Relaxed structures from a DFT study of interstitial H in amorphous InGaZnO4 of low density (5.24 g/cm³)

They can include metastable forms and reference structures, such as a clean host or a free molecule. Learned potentials proposed many of the starting structures, and made any amorphous part.

A periodic cell (Ga24HIn24O96Zn24, charge +1), relaxed in r2SCAN:
169
Lattice="13.4954 0 0 0 13.4954 0 0 0 13.4954" pbc="T T T"
Zn 11.733 1.691 0.013
O 9.909 9.67 0.089
O 4.658 11.07 0.167
Ga 6.01 7.745 0.272
In 8.872 13.22 0.347
O 4.364 1.001 0.356
O 1.924 12.528 0.463
O 13 0.263 0.644
O 12.758 10.406 0.644
Ga 0.722 5.941 0.695
O 6.054 5.934 0.745
O 2.507 6.306 0.676
O 1.977 9.54 0.654
Zn 8.357 2.856 0.87
O 0.609 4.107 0.946
Zn 2.186 2.961 1.149
Ga 11.03 10.62 1.115
O 10.622 12.402 1.058
Zn 8.892 8.384 1.214
Zn 3.025 11.026 1.239
In 5.83 12.384 1.23
O 4.64 8.034 1.509
Zn 0.358 9.105 1.533
O 3.773 3.725 1.732
In 4.198 5.753 1.809
O 13.4 7.117 1.841
Zn 1.078 0.027 1.923
O 11.709 2.127 1.969
O 7.855 12.487 1.996
O 10.262 7.581 2.296
In 11.69 0.032 2.41
Zn 13.055 3.468 2.362
In 4.42 1.863 2.468
O 2.105 1.501 2.628
Zn 11.646 6.389 2.599
O 8.77 3.15 2.65
O 11.468 4.517 2.94
O 6.068 10.796 2.863
O 5.027 13.446 2.856
Zn 4.857 9.223 3.001
O 8.47 9.383 2.98
O 11.197 10.323 2.986
O 6.023 3.048 3.096
Ga 10.462 2.763 3.246
O 3.398 10.728 3.248
Ga 7.889 11.091 3.213
O 13.327 12.579 3.241
O 0.423 9.548 3.502
O 10.179 0.832 3.592
Ga 10.132 8.893 3.571
O 4.394 5.856 3.82
Zn 0.571 7.488 3.852
Ga 12.773 10.917 3.853
Ga 7.565 2.797 3.998
O 0.295 3.463 4.184
In 4.853 11.935 4.236
O 2.314 7.838 4.352
O 12.518 6.579 4.505
Zn 2.187 9.781 4.459
O 8.993 11.79 4.536
In 1.815 2.221 4.587
O 3.866 2.55 4.737
In 5.156 4.226 4.734
Ga 8.97 0.108 4.765
O 5.111 8.626 4.891
In 12.144 4.472 4.988
O 10.508 3.155 5.062
O 7.719 1.376 5.168
O 10.395 8.44 5.304
O 7.166 4.012 5.38
In 3.834 7.048 5.469
O 12.296 11.11 5.614
O 6.427 11.191 5.562
Zn 10.472 11.608 5.909
Ga 6.253 9.418 6.042
O 4.36 12.966 5.995
O 2.088 1.037 6.285
Zn 4.204 1.396 6.261
O 2.138 10.654 6.265
Zn 10.617 1.807 6.435
In 11.941 7.323 6.389
O 9.935 13.479 6.412
O 4.696 5.371 6.492
O 7.634 8.392 6.774
Ga 9.394 8.859 6.779
Zn 2.532 12.566 6.81
O 12.064 5.267 6.912
O 0.056 8.486 6.886
O 12.338 2.263 7.048
In 7.282 2.892 7.078
In 0.12 10.639 7.191
O 3.049 7.798 7.304
O 9.658 10.565 7.348
In 5.742 12.009 7.405
O 5.41 2.084 7.596
In 0.595 1.317 7.731
O 5.498 9.845 7.716
O 1.032 3.466 7.81
O 9.048 2.097 7.904
Ga 12.738 3.889 7.896
O 10.585 7.939 7.877
In 3.441 9.813 7.864
O 0.834 12.622 7.896
Ga 1.355 7.812 7.991
Zn 8.882 13.419 8.086
Ga 5.158 5.252 8.251
O 3.77 11.932 8.384
O 6.994 13.258 8.391
Zn 7.038 7.727 8.468
O 6.86 4.421 8.591
H 9.312 2.54 8.729
O 1.62 9.462 8.938
O 12.368 10.886 8.857
Zn 1.888 4.671 8.973
O 0.837 6.372 8.98
Ga 10.556 10.724 8.972
O 5.486 6.893 9.081
O 3.794 4.562 9.242
O 9.957 12.417 9.329
O 8.541 6.869 9.444
In 5.741 1.229 9.462
O 13.355 1.045 9.648
O 12.099 3.779 9.605
Ga 10.178 7.722 9.661
In 0.107 12.432 9.924
Ga 7.865 5.202 9.99
O 9.87 9.47 10.234
Ga 3.66 12.173 10.227
Ga 12.138 2.112 10.449
Zn 10.873 4.934 10.485
O 11.489 6.736 10.516
O 10.459 1.372 10.613
O 9.204 4.07 10.558
O 5.18 13.086 10.71
Ga 1.848 9.711 10.799
O 3.595 10.383 10.778
O 2.242 13.179 10.792
O 7.302 1.351 10.87
O 1.752 4.138 10.926
In 0.135 6.748 10.881
O 4.493 2.25 10.975
Ga 3.594 3.855 10.971
Zn 5.185 6.655 10.954
Ga 10.461 13.044 10.969
O 6.875 10.637 11.262
O 0.661 10.951 11.318
Zn 7.078 12.584 11.259
Zn 8.919 2.291 11.403
O 6.936 5.757 11.452
O 1.657 8.042 11.549
O 12.164 12.717 11.506
In 8.664 10.007 11.995
Zn 5.174 10.178 12.012
O 9.1 12.251 11.952
O 12.475 2.807 12.136
O 4.449 5.058 12.058
Ga 0.623 3.659 12.35
O 4.876 8.106 12.256
In 5.832 1.555 12.479
O -0.001 5.566 12.512
In 2.744 0.505 12.615
Ga 6.144 4.808 12.803
O 1.776 2.28 12.917
In 13.485 11.975 13.04
O 6.921 3.21 13.203
O 6.872 13.367 13.162
O 9.569 1.708 13.339
In 3.027 8.082 13.279
O 7.567 8.515 13.379

A periodic cell (Ga24HIn24O96Zn24, charge +1), relaxed in HSE06:
169
Lattice="13.4954 0 0 0 13.4954 0 0 0 13.4954" pbc="T T T"
Zn 11.741 1.711 0.009
O 9.914 9.656 0.08
O 4.676 11.086 0.189
O 4.36 1.03 0.333
Ga 6.012 7.733 0.278
In 8.878 13.217 0.329
O 1.905 12.529 0.471
O 12.978 0.254 0.637
O 12.75 10.41 0.615
Ga 0.743 5.933 0.69
O 6.034 5.921 0.74
O 2.524 6.31 0.69
O 2.001 9.532 0.679
Zn 8.362 2.87 0.863
O 0.61 4.112 0.955
Ga 11.028 10.612 1.108
O 10.604 12.387 1.075
Zn 2.182 2.961 1.162
Zn 8.9 8.363 1.204
Zn 3.033 11.035 1.242
In 5.853 12.384 1.236
O 4.661 8.031 1.522
Zn 0.355 9.121 1.517
O 3.769 3.723 1.744
In 4.204 5.744 1.819
O 13.41 7.116 1.819
Zn 1.058 0.028 1.929
O 11.71 2.129 1.969
O 7.869 12.469 1.965
O 10.244 7.547 2.306
In 11.672 0.038 2.394
Zn 13.061 3.464 2.373
In 4.426 1.867 2.454
O 2.104 1.496 2.646
Zn 11.66 6.387 2.583
O 8.768 3.153 2.651
O 5.031 13.454 2.838
O 11.477 4.518 2.937
O 6.084 10.814 2.879
Zn 4.881 9.232 3.012
O 8.481 9.383 2.963
O 11.203 10.284 2.971
O 6.008 3.048 3.112
Ga 10.462 2.769 3.241
Ga 7.908 11.088 3.192
O 13.29 12.577 3.229
O 3.421 10.742 3.269
O 0.425 9.562 3.488
O 10.188 0.838 3.589
Ga 10.125 8.867 3.566
O 4.364 5.843 3.824
Zn 0.574 7.5 3.829
Ga 12.759 10.913 3.842
Ga 7.559 2.805 3.993
O 0.302 3.457 4.199
In 4.869 11.958 4.233
O 2.305 7.846 4.374
Zn 2.188 9.79 4.449
O 12.526 6.586 4.506
O 8.983 11.8 4.521
In 1.827 2.227 4.593
Ga 8.968 0.116 4.748
In 5.147 4.233 4.736
O 3.861 2.568 4.762
O 5.131 8.602 4.895
In 12.155 4.483 4.971
O 7.723 1.379 5.138
O 10.536 3.161 5.051
O 10.384 8.419 5.301
O 7.154 4.014 5.376
In 3.83 7.054 5.465
O 12.287 11.106 5.601
O 6.399 11.192 5.576
Zn 10.459 11.611 5.904
O 4.346 12.971 5.991
Ga 6.238 9.421 6.054
O 2.07 1.049 6.289
Zn 4.208 1.402 6.274
O 2.103 10.658 6.271
Zn 10.613 1.808 6.421
In 11.943 7.317 6.385
O 9.923 13.481 6.397
O 4.709 5.394 6.484
O 7.628 8.417 6.799
Ga 9.395 8.839 6.78
Zn 2.513 12.572 6.81
O 12.083 5.262 6.891
O 0.025 8.488 6.936
O 12.326 2.242 7.069
In 7.273 2.938 7.087
In 0.095 10.646 7.18
O 3.025 7.808 7.289
O 9.689 10.539 7.343
In 5.708 12.006 7.403
O 5.442 2.073 7.604
In 0.585 1.32 7.735
O 5.454 9.858 7.704
O 1.009 3.463 7.824
In 3.411 9.819 7.842
O 9.024 2.109 7.883
Ga 12.719 3.877 7.887
O 10.572 7.897 7.869
O 0.81 12.628 7.894
Ga 1.349 7.817 8.012
Zn 8.867 13.405 8.066
Ga 5.152 5.277 8.246
O 3.749 11.929 8.386
O 6.982 13.23 8.371
Zn 7.055 7.717 8.486
O 6.865 4.457 8.586
H 9.305 2.539 8.702
O 12.368 10.889 8.852
Zn 1.868 4.664 8.993
O 0.851 6.392 9.029
O 1.643 9.453 8.962
Ga 10.559 10.724 8.971
O 5.487 6.904 9.089
O 3.79 4.565 9.215
O 9.948 12.411 9.322
In 5.774 1.209 9.456
O 8.552 6.871 9.467
O 13.355 1.04 9.648
O 12.068 3.768 9.587
Ga 10.189 7.721 9.662
In 0.097 12.434 9.914
Ga 7.869 5.208 10.004
O 9.881 9.466 10.232
Ga 3.664 12.183 10.229
Ga 12.14 2.111 10.441
Zn 10.886 4.932 10.508
O 11.494 6.746 10.537
O 10.47 1.364 10.622
O 9.204 4.085 10.582
O 5.2 13.075 10.684
Ga 1.857 9.73 10.815
O 3.593 10.41 10.816
O 2.268 13.199 10.812
O 7.315 1.34 10.868
O 4.551 2.258 10.943
Ga 3.627 3.84 10.932
O 1.785 4.067 10.919
In 0.126 6.795 10.905
Zn 5.188 6.66 10.963
Ga 10.458 13.038 10.957
O 6.891 10.62 11.292
O 0.677 10.985 11.312
Zn 7.075 12.566 11.274
Zn 8.926 2.289 11.394
O 6.937 5.756 11.459
O 12.158 12.701 11.489
O 1.631 8.078 11.589
O 4.458 5.044 12.031
In 8.675 9.991 11.996
Zn 5.174 10.181 12.03
O 9.11 12.242 11.953
O 12.485 2.817 12.121
Ga 0.645 3.644 12.339
O 4.866 8.104 12.275
In 5.841 1.552 12.466
O 0.059 5.559 12.492
In 2.731 0.5 12.639
Ga 6.137 4.801 12.797
O 1.745 2.252 12.952
In 13.472 11.984 13.03
O 6.91 3.207 13.205
O 6.873 13.375 13.166
O 9.565 1.702 13.347
In 3.033 8.08 13.302
O 7.572 8.484 13.373

A periodic cell (Ga24HIn24O96Zn24, charge -1), relaxed in r2SCAN:
169
Lattice="13.4954 0 0 0 13.4954 0 0 0 13.4954" pbc="T T T"
Zn 11.766 1.731 0.119
O 9.946 9.582 0.059
O 9.787 1.576 0.211
O 4.689 11.078 0.173
O 4.507 0.921 0.328
Ga 6.003 7.747 0.297
In 8.936 13.184 0.326
O 1.963 12.556 0.414
O 13.003 0.236 0.637
O 12.784 10.339 0.567
Ga 0.722 5.939 0.708
O 2.512 6.299 0.698
O 2.004 9.557 0.697
O 6.072 5.945 0.763
Zn 8.499 2.807 0.851
O 0.623 4.102 0.934
Ga 11.069 10.534 1.096
O 10.63 12.291 1.108
In 5.804 12.512 1.141
Zn 2.181 2.942 1.175
Zn 8.886 8.35 1.205
Zn 3.039 11.071 1.234
O 4.634 8.022 1.534
O 3.832 3.689 1.613
Zn 0.376 9.105 1.555
In 4.215 5.704 1.816
Zn 1.086 0.035 1.89
O 13.393 7.113 1.851
O 7.814 12.432 1.889
O 11.91 2.112 2.131
O 10.189 7.491 2.322
In 11.698 0.008 2.404
In 4.382 1.867 2.518
Zn 13.19 3.506 2.485
O 2.123 1.495 2.59
Zn 11.638 6.368 2.614
O 8.814 3.203 2.683
O 6.054 10.799 2.886
O 5.049 13.459 2.858
O 11.514 4.508 2.965
Zn 4.837 9.248 2.995
O 8.458 9.372 2.954
O 11.225 10.182 2.955
O 13.32 12.445 3.119
O 5.983 3.052 3.155
Ga 7.878 11.089 3.152
Ga 10.516 2.747 3.269
O 3.389 10.752 3.252
O 10.147 0.823 3.508
O 0.43 9.513 3.521
Ga 10.093 8.832 3.574
O 4.385 5.789 3.83
Ga 12.748 10.86 3.844
Zn 0.564 7.462 3.87
Ga 7.568 2.837 3.991
O 0.56 3.792 4.208
In 4.872 11.951 4.233
O 2.313 7.839 4.326
O 12.49 6.607 4.525
Zn 2.189 9.788 4.457
O 8.974 11.803 4.477
Ga 8.982 0.133 4.73
In 1.632 2.032 4.655
O 3.739 2.482 4.713
In 5.073 4.14 4.8
H 0.195 1.032 4.943
O 5.064 8.607 4.887
In 12.251 4.463 5.008
O 7.72 1.379 5.107
O 10.638 3.102 5.097
O 10.347 8.425 5.318
O 7.123 4.014 5.405
In 3.799 7.005 5.44
O 6.42 11.137 5.596
O 12.25 11.078 5.596
Zn 10.423 11.609 5.896
Ga 6.25 9.364 6.006
O 4.41 12.945 6.006
Zn 4.211 1.413 6.293
O 2.14 10.659 6.275
In 11.905 7.322 6.405
O 9.918 13.479 6.379
O 4.612 5.352 6.513
O 2.295 1.065 6.628
Zn 10.508 1.873 6.604
O 7.602 8.351 6.76
Ga 9.347 8.837 6.8
O 12.037 5.271 6.936
O 0.02 8.494 6.915
Zn 2.55 12.591 6.881
In 7.342 2.95 7.13
In 0.094 10.659 7.177
O 12.223 2.246 7.309
O 3.004 7.772 7.277
O 9.63 10.554 7.348
In 5.753 11.958 7.408
O 5.466 2.084 7.585
In 0.579 1.343 7.749
O 0.985 3.516 7.804
O 5.534 9.707 7.762
In 3.436 9.766 7.835
O 10.532 7.901 7.883
O 0.789 12.601 7.902
Zn 8.823 0.001 8.042
O 8.955 2.052 8.022
Ga 12.697 3.917 7.97
Ga 1.323 7.807 8.007
Ga 5.111 5.293 8.267
O 3.796 11.842 8.39
Zn 6.801 8.052 8.548
O 6.978 13.128 8.495
O 6.829 4.549 8.559
O 12.347 10.886 8.851
Zn 1.879 4.651 9.002
O 0.829 6.377 9.017
O 1.638 9.438 8.957
Ga 10.533 10.808 8.959
O 5.396 6.924 9.138
O 3.792 4.522 9.273
O 9.964 12.515 9.287
In 5.672 1.188 9.429
O 8.376 7.17 9.504
O 13.415 1.077 9.714
O 12.212 3.87 9.742
Ga 10.116 7.817 9.674
Ga 7.806 5.428 9.909
In 0.095 12.446 9.924
Zn 8.899 2.395 10.054
O 9.888 9.567 10.242
Ga 3.674 12.123 10.235
O 9.199 4.308 10.283
Zn 10.888 5.042 10.401
Ga 12.181 2.147 10.506
O 11.458 6.851 10.522
O 10.484 1.445 10.676
O 7.266 1.569 10.694
O 5.197 13.042 10.702
Ga 1.85 9.703 10.813
O 3.604 10.351 10.818
O 2.282 13.162 10.776
In 0.108 6.771 10.906
O 4.416 2.161 11.035
Ga 3.593 3.813 11.011
O 1.767 4.169 10.964
Zn 5.152 6.616 11.005
Ga 10.454 13.109 10.953
O 6.879 10.563 11.228
Zn 7.073 12.509 11.203
O 0.67 10.96 11.306
O 6.951 5.798 11.481
O 12.143 12.697 11.49
O 1.642 8.05 11.592
O 9.113 12.227 11.906
In 8.682 10.005 12.001
Zn 5.189 10.15 12.041
O 4.505 4.994 12.079
O 12.539 2.773 12.208
O 4.861 8.092 12.287
In 5.964 1.625 12.436
Ga 0.652 3.659 12.384
O 13.479 5.587 12.529
In 2.858 0.541 12.564
Ga 6.214 4.803 12.832
O 1.857 2.291 12.905
In 0.001 11.978 13.034
O 6.957 13.39 13.039
O 6.96 3.226 13.33
In 3.022 8.083 13.322
O 7.544 8.546 13.4

A periodic cell (Ga24HIn24O96Zn24, charge -1), relaxed in HSE06:
169
Lattice="13.4954 0 0 0 13.4954 0 0 0 13.4954" pbc="T T T"
Zn 11.763 1.743 0.112
O 9.949 9.575 0.056
O 9.781 1.571 0.219
O 4.698 11.104 0.191
O 4.512 0.919 0.299
Ga 6.006 7.733 0.303
In 8.939 13.186 0.327
O 1.936 12.543 0.435
O 12.981 0.227 0.634
O 12.774 10.349 0.551
Ga 0.74 5.929 0.698
O 2.528 6.297 0.713
O 2.024 9.539 0.716
Zn 8.498 2.821 0.842
O 6.057 5.93 0.759
O 0.635 4.099 0.93
Ga 11.064 10.531 1.096
O 10.61 12.28 1.134
In 5.807 12.539 1.135
Zn 2.194 2.935 1.172
Zn 8.891 8.338 1.201
Zn 3.044 11.065 1.241
O 4.653 8.017 1.544
Zn 0.372 9.117 1.538
O 3.842 3.68 1.619
In 4.223 5.69 1.825
O 13.402 7.105 1.83
Zn 1.065 0.035 1.905
O 7.808 12.427 1.868
O 11.903 2.115 2.126
O 10.175 7.471 2.333
In 11.682 0.017 2.393
In 4.381 1.876 2.542
Zn 13.188 3.507 2.477
O 2.128 1.493 2.596
Zn 11.645 6.37 2.601
O 8.812 3.207 2.682
O 5.042 13.469 2.844
O 8.469 9.382 2.941
O 11.229 10.152 2.946
O 6.061 10.812 2.898
O 11.52 4.511 2.956
Zn 4.859 9.251 3.004
Ga 7.881 11.094 3.137
O 13.283 12.454 3.124
O 5.973 3.059 3.176
Ga 10.515 2.753 3.265
O 3.404 10.755 3.271
O 10.156 0.831 3.509
O 0.429 9.527 3.507
Ga 10.086 8.817 3.573
O 4.347 5.771 3.833
Zn 0.562 7.472 3.845
Ga 12.736 10.859 3.836
Ga 7.567 2.849 3.992
O 0.549 3.779 4.21
In 4.878 11.966 4.223
O 2.298 7.843 4.355
O 12.494 6.613 4.527
Zn 2.184 9.792 4.455
O 8.962 11.815 4.466
Ga 8.982 0.141 4.718
In 1.641 2.042 4.656
O 3.738 2.495 4.729
In 5.071 4.15 4.808
H 0.237 1.012 4.938
O 5.084 8.573 4.885
In 12.253 4.473 4.99
O 7.723 1.383 5.08
O 10.653 3.114 5.086
O 10.339 8.404 5.315
O 7.116 4.014 5.411
In 3.791 7.008 5.439
O 6.391 11.132 5.596
O 12.241 11.072 5.587
Zn 10.41 11.613 5.891
Ga 6.234 9.364 6.011
O 4.39 12.942 5.993
Zn 4.204 1.414 6.311
O 2.107 10.657 6.286
In 11.909 7.315 6.403
O 9.913 13.485 6.365
O 4.627 5.375 6.506
Zn 10.513 1.878 6.591
O 2.289 1.07 6.651
O 7.598 8.376 6.773
Ga 9.352 8.819 6.799
O 12.057 5.265 6.917
Zn 2.533 12.593 6.888
O 13.487 8.496 6.964
In 7.335 2.977 7.141
In 0.069 10.666 7.168
O 12.235 2.231 7.295
O 2.982 7.781 7.269
O 9.654 10.53 7.342
In 5.72 11.954 7.391
O 5.477 2.096 7.59
O 5.496 9.718 7.744
In 0.584 1.348 7.762
O 0.974 3.514 7.829
In 3.411 9.77 7.821
O 10.525 7.869 7.878
O 0.765 12.599 7.903
Zn 8.815 0.008 8.025
O 8.944 2.067 8.007
Ga 12.688 3.902 7.956
Ga 1.318 7.814 8.029
Ga 5.111 5.313 8.261
O 3.782 11.836 8.391
O 6.959 13.138 8.418
Zn 6.815 8.039 8.547
O 6.832 4.572 8.558
O 12.337 10.891 8.845
Zn 1.859 4.658 9.029
O 1.661 9.43 8.984
Ga 10.525 10.807 8.959
O 0.834 6.402 9.065
O 5.401 6.934 9.141
O 3.786 4.549 9.254
O 9.935 12.502 9.291
In 5.714 1.178 9.412
O 8.389 7.165 9.511
O 13.407 1.061 9.71
O 12.179 3.847 9.717
Ga 10.123 7.813 9.672
Ga 7.812 5.43 9.917
In 0.074 12.438 9.912
Zn 8.914 2.398 10.05
O 9.89 9.56 10.24
Ga 3.689 12.136 10.235
O 9.201 4.314 10.298
Zn 10.9 5.036 10.424
Ga 12.184 2.139 10.5
O 11.458 6.856 10.541
O 10.493 1.434 10.674
O 7.294 1.536 10.685
O 5.23 13.033 10.662
Ga 1.861 9.725 10.831
O 3.605 10.379 10.849
O 2.318 13.176 10.802
In 0.095 6.822 10.932
Ga 10.445 13.102 10.947
O 4.491 2.188 10.987
Ga 3.631 3.809 10.972
O 1.8 4.107 10.966
Zn 5.16 6.626 11.01
Zn 7.078 12.504 11.234
O 6.895 10.56 11.268
O 0.683 10.992 11.303
O 6.955 5.8 11.483
O 12.132 12.681 11.476
O 1.619 8.086 11.627
O 9.125 12.221 11.924
In 8.695 9.997 12.005
O 4.515 4.99 12.057
Zn 5.189 10.156 12.061
O 12.549 2.778 12.195
O 4.853 8.093 12.305
In 5.969 1.625 12.414
Ga 0.676 3.635 12.38
O 0.031 5.583 12.51
In 2.841 0.508 12.606
Ga 6.211 4.8 12.823
O 1.838 2.248 12.927
In 13.479 11.986 13.027
O 6.965 13.411 13.047
O 6.959 3.224 13.307
In 3.029 8.074 13.341
O 7.549 8.514 13.395

A periodic cell (Ga24HIn24O96Zn24, charge +1), relaxed in r2SCAN:
169
Lattice="13.4954 0 0 0 13.4954 0 0 0 13.4954" pbc="T T T"
O 9.987 9.548 0.039
Zn 11.792 1.699 0.082
O 9.819 1.537 0.159
O 4.73 11.125 0.199
In 8.964 13.148 0.28
O 4.549 0.931 0.432
Ga 6.021 7.767 0.352
O 2.01 12.59 0.416
O 13.052 0.234 0.644
O 12.834 10.372 0.604
Ga 0.748 5.949 0.727
O 2.54 6.293 0.711
O 2.033 9.574 0.744
Zn 8.557 2.788 0.758
O 6.06 5.958 0.808
O 0.631 4.115 0.988
O 10.665 12.271 1.05
Ga 11.099 10.507 1.077
Zn 2.161 2.922 1.229
Zn 8.95 8.28 1.176
Zn 3.065 11.098 1.222
In 5.851 12.536 1.18
O 4.644 8.044 1.58
Zn 0.399 9.115 1.589
O 3.755 3.721 1.738
Zn 1.124 0.013 1.91
In 4.222 5.735 1.867
O 13.431 7.12 1.88
O 7.875 12.384 1.869
O 11.885 2.091 2.094
O 10.266 7.492 2.317
In 11.722 13.473 2.348
In 4.485 1.923 2.485
Zn 13.131 3.5 2.455
O 8.839 3.164 2.609
Zn 11.692 6.358 2.643
O 2.184 1.452 2.682
O 8.456 9.283 2.923
O 6.053 10.832 2.901
O 5.377 0.108 3.022
O 11.498 4.489 2.997
Zn 4.828 9.282 3.016
O 11.233 10.207 2.953
O 6.018 3.224 3.106
Ga 7.897 10.995 3.084
Ga 10.511 2.701 3.237
O 13.347 12.53 3.218
O 3.396 10.844 3.271
O 10.194 0.773 3.497
Ga 10.115 8.833 3.566
O 0.427 9.545 3.556
H 6.7 0.606 3.844
Ga 7.59 2.848 3.889
O 4.404 5.819 3.88
Zn 0.574 7.49 3.91
Ga 12.746 10.9 3.862
O 0.348 3.498 4.281
O 2.338 7.872 4.316
In 4.888 11.976 4.271
O 7.443 1 4.414
O 9.007 11.652 4.434
Zn 2.201 9.82 4.45
In 1.856 2.222 4.621
O 12.539 6.544 4.552
Ga 8.989 13.463 4.564
O 3.913 2.546 4.783
In 5.197 4.223 4.846
O 5.057 8.682 4.916
In 12.105 4.409 5.047
O 10.451 3.081 5.066
O 10.365 8.418 5.314
O 7.197 3.729 5.476
In 3.819 7.059 5.46
O 12.247 11.131 5.617
O 6.404 11.199 5.647
Zn 10.407 11.607 5.923
Ga 6.263 9.408 6.036
O 4.367 12.971 6.053
O 9.72 0.013 6.297
O 2.095 1.043 6.324
Zn 4.208 1.405 6.327
O 2.139 10.635 6.293
In 11.912 7.303 6.407
O 4.74 5.439 6.54
Zn 10.43 1.865 6.593
O 7.599 8.383 6.791
Ga 9.358 8.828 6.796
Zn 2.532 12.554 6.841
O 0.024 8.476 6.925
O 11.997 5.242 6.953
O 12.237 2.256 7.096
In 0.098 10.641 7.175
O 3.005 7.749 7.307
In 7.268 3.089 7.409
O 9.641 10.546 7.357
In 5.722 11.954 7.482
In 0.539 1.316 7.716
O 5.417 2.073 7.666
O 0.993 3.461 7.817
O 5.529 9.729 7.793
Ga 12.699 3.872 7.935
O 10.532 7.88 7.879
In 3.431 9.746 7.874
O 0.826 12.627 7.886
O 8.919 2.051 8.032
Ga 1.317 7.784 8.029
Zn 8.77 13.494 8.064
Ga 5.057 5.422 8.334
O 3.766 11.845 8.422
Zn 6.804 8.115 8.603
O 6.945 13.12 8.582
O 6.788 4.689 8.654
O 12.369 10.916 8.842
Zn 1.848 4.621 9.04
O 0.823 6.354 9.043
O 1.633 9.416 8.979
Ga 10.552 10.821 8.957
O 5.356 7.029 9.211
O 10.002 12.547 9.24
O 3.78 4.515 9.275
In 5.614 1.152 9.502
O 8.381 7.236 9.554
O 13.347 1.062 9.654
O 12.169 3.814 9.683
Ga 10.143 7.84 9.677
In 0.1 12.452 9.923
Ga 7.832 5.508 9.999
Zn 8.9 2.418 10.105
O 9.929 9.588 10.245
O 9.202 4.338 10.268
Zn 10.908 5.05 10.348
Ga 3.637 12.111 10.273
Ga 12.163 2.133 10.515
O 11.473 6.851 10.52
O 10.462 1.444 10.688
O 7.193 1.741 10.69
Ga 1.841 9.69 10.834
O 5.169 13.017 10.777
O 2.264 13.185 10.793
In 0.105 6.783 10.934
O 3.592 10.346 10.857
Ga 10.455 13.1 10.934
Ga 3.609 3.817 11.024
O 1.778 4.118 10.981
O 4.338 2.112 11.14
Zn 5.173 6.66 11.071
O 6.877 10.502 11.232
Zn 7.036 12.432 11.239
O 0.671 10.965 11.302
O 12.149 12.728 11.496
O 6.984 5.869 11.565
O 1.63 8.052 11.635
O 9.098 12.204 11.858
In 8.693 9.963 11.999
O 4.543 4.986 12.076
Zn 5.186 10.147 12.074
O 12.552 2.775 12.197
O 4.868 8.116 12.348
Ga 0.664 3.655 12.408
In 5.982 1.649 12.472
O 0.023 5.571 12.548
In 2.904 0.587 12.561
Ga 6.235 4.831 12.873
O 1.825 2.27 12.982
In 0.034 11.989 13.025
O 6.974 13.404 13.036
O 6.955 3.245 13.378
In 3.025 8.092 13.357
O 7.569 8.534 13.422
